Relaxed surfaces of Pt5SnSi (P4/mmm)

Miller indices refer to the conventional cell with roughly a = 4.0 Å, c = 7.0 Å. A slab's termination, or an adsorbate's site, needn't be the most stable one. Unless it was free, the lattice is the bulk crystal's, which may come from another functional.

A (112) slab (25 Pt, 5 Si and 5 Sn atoms), relaxed in r2SCAN:
35
Lattice="5.6262 0 0 0 9.0137 0 0 0 23.4725" pbc="T T F"
Sn 2.813 5.506 7.225
Pt 1.383 3.035 7.268
Pt 4.243 3.035 7.268
Pt 0 5.474 7.298
Si 2.813 0.976 7.362
Pt 1.424 7.958 7.562
Pt 4.203 7.958 7.562
Pt 1.402 1.18 9.323
Pt 4.224 1.18 9.323
Sn 0 3.752 9.546
Si 0 8.194 9.489
Pt 2.813 3.681 9.63
Pt 1.416 6.184 9.747
Pt 4.21 6.184 9.747
Pt 1.398 8.484 11.495
Pt 4.228 8.484 11.495
Pt 0 1.99 11.736
Sn 2.813 1.99 11.736
Si 2.813 6.497 11.736
Pt 1.398 4.51 11.978
Pt 4.228 4.51 11.978
Pt 1.416 6.81 13.726
Pt 4.21 6.81 13.726
Pt 2.813 0.3 13.843
Sn 0 0.228 13.926
Si 0 4.8 13.983
Pt 1.402 2.801 14.15
Pt 4.224 2.801 14.15
Pt 1.424 5.036 15.911
Pt 4.203 5.036 15.911
Si 2.813 3.004 16.111
Pt 1.383 0.945 16.205
Pt 4.243 0.945 16.205
Pt 0 7.52 16.175
Sn 2.813 7.488 16.247

A (001) slab (10 Pt, 2 Si and 2 Sn atoms), relaxed in r2SCAN with the first 5 atoms held:
14
Lattice="3.9784 0 0 0 3.9784 0 0 0 26.2825" pbc="T T F"
Si 0 0 10.661
Pt 1.989 0 12.1
Pt 0 1.989 12.1
Pt 0 0 14.182
Sn 1.989 1.989 14.182
Sn 1.989 1.989 7.101
Pt 0 0 7.156
Pt 1.989 0 9.217
Pt 0 1.989 9.217
Pt 1.989 0 16.243
Pt 0 1.989 16.243
Si 0 0 17.76
Pt 1.989 0 19.106
Pt 0 1.989 19.106

A (113) slab (60 Pt, 12 Si and 12 Sn atoms), relaxed in r2SCAN:
84
Lattice="5.6262 0 0 0 21.9833 0 0 0 25.094" pbc="T T F"
Sn 0 20.044 7.213
Pt 2.813 19.895 7.282
Pt 1.404 0.306 7.878
Pt 4.223 0.306 7.878
Pt 1.419 11.326 7.969
Pt 4.207 11.326 7.969
Si 0 2.286 8.09
Si 2.813 13.279 8.185
Pt 1.438 4.261 8.371
Pt 4.188 4.261 8.371
Pt 1.343 15.233 8.388
Pt 4.283 15.233 8.388
Sn 2.813 17.535 8.668
Pt 0 17.718 8.668
Sn 0 6.66 8.812
Pt 2.813 6.628 8.864
Pt 1.422 8.995 9.562
Pt 4.204 8.995 9.562
Pt 1.416 20.024 9.68
Pt 4.21 20.024 9.68
Si 2.813 0.088 9.839
Si 0 10.984 9.831
Pt 1.409 2.064 10.065
Pt 4.218 2.064 10.065
Pt 1.392 13.057 10.15
Pt 4.235 13.057 10.15
Pt 0 4.47 10.819
Sn 2.813 4.585 10.759
Sn 0 15.528 10.787
Pt 2.813 15.467 10.81
Pt 1.383 6.924 11.43
Pt 4.244 6.924 11.43
Pt 1.423 17.884 11.394
Pt 4.204 17.884 11.394
Si 2.813 8.891 11.59
Si 0 19.88 11.67
Pt 1.4 10.856 11.826
Pt 4.226 10.856 11.826
Pt 1.411 21.886 11.839
Pt 4.215 21.886 11.839
Sn 0 2.35 12.529
Pt 2.813 2.4 12.501
Pt 0 13.296 12.593
Sn 2.813 13.346 12.565
Pt 1.413 4.839 13.268
Pt 4.213 4.839 13.268
Pt 1.402 15.793 13.255
Pt 4.224 15.793 13.255
Si 2.813 17.799 13.424
Si 0 6.805 13.504
Pt 1.43 8.771 13.664
Pt 4.196 8.771 13.664
Pt 1.39 19.795 13.7
Pt 4.236 19.795 13.7
Pt 0 0.229 14.284
Sn 2.813 0.168 14.307
Sn 0 11.11 14.335
Pt 2.813 11.226 14.275
Pt 1.422 2.639 14.944
Pt 4.205 2.639 14.944
Pt 1.404 13.632 15.029
Pt 4.222 13.632 15.029
Si 2.813 4.711 15.263
Si 0 15.608 15.255
Pt 1.397 17.655 15.414
Pt 4.229 17.655 15.414
Pt 1.391 6.701 15.532
Pt 4.235 6.701 15.532
Pt 0 9.068 16.23
Sn 2.813 9.036 16.282
Pt 2.813 19.961 16.426
Sn 0 20.143 16.427
Pt 1.47 0.463 16.706
Pt 4.156 0.463 16.706
Pt 1.375 11.435 16.723
Pt 4.251 11.435 16.723
Si 0 2.417 16.909
Si 2.813 13.41 17.004
Pt 1.394 4.37 17.125
Pt 4.232 4.37 17.125
Pt 1.41 15.389 17.216
Pt 4.217 15.389 17.216
Pt 0 17.784 17.812
Sn 2.813 17.634 17.881

A (111) slab (40 Pt, 8 Si and 8 Sn atoms), relaxed in r2SCAN:
56
Lattice="8.0883 0 0 -3.9136 10.55 0 0 0 24.7296" pbc="T T F"
Si 2.806 1.03 7.419
Pt 0.695 1.817 7.998
Pt -2.172 9.603 7.979
Pt -0.265 4.462 8.146
Pt -1.178 6.991 8.146
Sn 5.028 4.902 8.347
Pt 6.084 2.315 8.441
Pt 4.138 7.487 8.41
Sn 3.18 10.139 8.384
Pt 4.385 0.103 8.851
Pt 3.325 2.769 8.863
Pt 2.304 5.441 8.968
Pt 1.436 7.955 8.98
Si -0.777 8.693 9.732
Si 1.127 3.439 9.761
Pt -0.17 1.454 10.574
Pt -2.127 6.712 10.645
Pt -3.086 9.338 10.559
Pt -1.149 4.081 10.653
Sn 5.13 1.905 10.976
Pt 4.175 4.546 11.022
Sn 3.202 7.185 11.015
Pt 2.215 9.823 11.044
Pt 2.394 2.397 11.55
Pt -0.542 10.301 11.536
Pt 1.399 5.022 11.602
Pt 0.403 7.659 11.599
Si 1.113 0.408 12.319
Si -0.852 5.69 12.41
Pt 6.95 1.075 13.127
Pt 4.032 8.989 13.13
Pt 5.956 3.701 13.18
Pt 4.978 6.346 13.194
Pt 4.175 1.552 13.707
Pt 2.221 6.824 13.686
Sn 1.233 9.463 13.714
Sn 3.22 4.192 13.754
Pt 1.41 2.017 14.076
Pt -1.526 9.935 14.084
Pt 0.431 4.644 14.156
Pt -0.567 7.31 14.171
Si -0.866 2.659 14.969
Si -2.876 7.955 14.997
Pt 3 8.693 15.75
Pt 6.045 0.657 15.761
Pt 5.025 3.328 15.867
Pt 3.965 5.994 15.878
Pt 2.265 3.783 16.289
Sn 1.256 6.509 16.346
Pt 0.298 9.161 16.32
Sn 3.321 1.196 16.383
Pt 0.526 1.635 16.583
Pt -2.475 9.657 16.584
Pt -0.434 4.281 16.732
Pt -1.48 7.044 16.751
Si 5.543 5.068 17.311
